Relaxed surfaces of ReHf4Zn3 (Pmmm)

Miller indices refer to the conventional cell with roughly a = 4.6 Å, b = 9.2 Å, c = 3.3 Å. A slab's termination, or an adsorbate's site, needn't be the most stable one. Unless it was free, the lattice is the bulk crystal's, which may come from another functional.

A (010) slab (4 Hf, 1 Re and 3 Zn atoms), relaxed in RPBE with the first 4 atoms held:
8
Lattice="3.3587 0 0 0 4.7128 0 0 0 22.0241" pbc="T T F"
Zn 0 0 6.125
Hf 1.679 2.356 6.341
Zn 0 2.356 8.59
Hf 1.679 0 8.683
Hf 1.679 2.356 10.949
Re 0 0 10.954
Hf 1.679 0 13.111
Zn 0 2.356 13.375

A (010) slab (4 Hf, 1 Re and 3 Zn atoms), relaxed in RPBE with the first 4 atoms held:
8
Lattice="3.3587 0 0 0 4.7128 0 0 0 22.0241" pbc="T T F"
Zn 0 2.356 6.165
Hf 1.679 0 6.432
Re 0 0 8.592
Hf 1.679 2.356 8.592
Hf 1.679 0 10.893
Zn 0 2.356 10.898
Hf 1.679 2.356 13.173
Zn 0 0 13.439

A (010) slab with Cl added as an adsorbate (1 Cl, 8 Hf, 2 Re and 6 Zn atoms), relaxed in RPBE with the first 8 atoms held:
17
Lattice="3.3587 4.7128 0 -3.3587 4.7128 0 0 0 22.0241" pbc="T T F"
Zn 0 0 6.125
Zn 0 4.713 6.125
Hf -1.679 2.356 6.341
Hf 1.679 2.356 6.341
Zn 0 2.356 8.59
Zn 0 7.069 8.59
Hf -1.679 4.713 8.683
Hf 1.679 4.713 8.683
Re 0 0.001 10.947
Hf -1.679 2.357 10.929
Hf 1.68 2.357 10.928
Re 0 4.714 10.991
Zn 0.001 2.267 13.178
Hf -1.686 4.714 13.181
Hf 1.686 4.715 13.181
Zn 0 7.163 13.178
Cl 0 4.715 15.208

A (010) slab with Cl added as an adsorbate (1 Cl, 8 Hf, 2 Re and 6 Zn atoms), relaxed in RPBE with the first 8 atoms held:
17
Lattice="3.3587 4.7128 0 -3.3587 4.7128 0 0 0 22.0241" pbc="T T F"
Zn 0 2.356 6.165
Zn 0 7.069 6.165
Hf -1.679 4.713 6.432
Hf 1.679 4.713 6.432
Re 0 0 8.592
Hf -1.679 2.356 8.592
Hf 1.679 2.356 8.592
Re 0 4.713 8.592
Zn 0.001 2.361 10.936
Hf -1.68 4.716 10.872
Hf 1.68 4.718 10.877
Zn -0.001 7.072 10.915
Zn -0.023 4.826 13.222
Hf 1.64 7.05 13.229
Hf -1.64 7.08 13.234
Zn 0.025 9.301 13.225
Cl -0.002 2.347 15.193

A (010) slab with Cl added as an adsorbate (1 Cl, 8 Hf, 2 Re and 6 Zn atoms), relaxed in RPBE with the first 8 atoms held:
17
Lattice="3.3587 4.7128 0 -3.3587 4.7128 0 0 0 22.0241" pbc="T T F"
Zn 0 2.356 6.165
Zn 0 7.069 6.165
Hf -1.679 4.713 6.432
Hf 1.679 4.713 6.432
Re 0 0 8.592
Hf -1.679 2.356 8.592
Hf 1.679 2.356 8.592
Re 0 4.713 8.592
Hf -1.679 4.659 10.849
Hf 1.679 4.765 10.848
Zn 0.133 2.356 10.984
Zn -0.133 7.068 10.984
Hf -1.679 2.36 13.094
Zn 0.005 4.713 13.243
Zn 3.354 4.713 13.243
Hf -1.679 7.066 13.601
Cl 1.679 2.357 15.943

A (010) slab with OH added as an adsorbate (1 H, 8 Hf, 1 O, 2 Re and 6 Zn atoms), relaxed in RPBE with the first 8 atoms held:
18
Lattice="3.3587 4.7128 0 -3.3587 4.7128 0 0 0 22.0241" pbc="T T F"
Zn 0 2.356 6.165
Zn 0 7.069 6.165
Hf -1.679 4.713 6.432
Hf 1.679 4.713 6.432
Re 0 0 8.592
Hf -1.679 2.356 8.592
Hf 1.679 2.356 8.592
Re 0 4.713 8.592
Zn -0.001 2.366 10.924
Hf -1.684 4.714 10.874
Hf 1.682 4.712 10.876
Zn 0 7.073 10.95
Zn -0.007 4.906 13.177
Zn 0.007 9.227 13.244
Hf -1.634 2.338 13.267
Hf 1.634 2.347 13.267
O 0 2.511 14.7
H -0.003 3.201 15.388

A (010) slab with OH added as an adsorbate (1 H, 8 Hf, 1 O, 2 Re and 6 Zn atoms), relaxed in RPBE with the first 8 atoms held:
18
Lattice="3.3587 4.7128 0 -3.3587 4.7128 0 0 0 22.0241" pbc="T T F"
Zn 0 0 6.125
Zn 0 4.713 6.125
Hf -1.679 2.356 6.341
Hf 1.679 2.356 6.341
Zn 0 2.356 8.59
Zn 0 7.069 8.59
Hf -1.679 4.713 8.683
Hf 1.679 4.713 8.683
Re 0 4.711 10.939
Hf -1.677 7.068 10.928
Hf 1.677 7.068 10.928
Re 0 0.003 10.966
Zn -0.001 2.544 13.16
Hf -1.738 4.729 13.215
Hf 1.739 4.728 13.215
Zn 0.001 6.913 13.193
O 0 0.084 14.694
H 0 0.731 15.419

A (010) slab with OH added as an adsorbate (1 H, 8 Hf, 1 O, 2 Re and 6 Zn atoms), relaxed in RPBE with the first 8 atoms held:
18
Lattice="3.3587 4.7128 0 -3.3587 4.7128 0 0 0 22.0241" pbc="T T F"
Zn 0 2.356 6.165
Zn 0 7.069 6.165
Hf -1.679 4.713 6.432
Hf 1.679 4.713 6.432
Re 0 0 8.592
Hf -1.679 2.356 8.592
Hf 1.679 2.356 8.592
Re 0 4.713 8.592
Hf -1.679 4.654 10.842
Hf 1.679 4.768 10.846
Zn 0.146 2.356 10.996
Zn -0.146 7.069 10.996
Hf -1.679 2.365 13.091
Zn 0.001 0.011 13.243
Zn -0.001 4.723 13.243
Hf 1.679 2.369 13.688
O 1.679 2.421 15.613
H 1.679 2.882 16.458
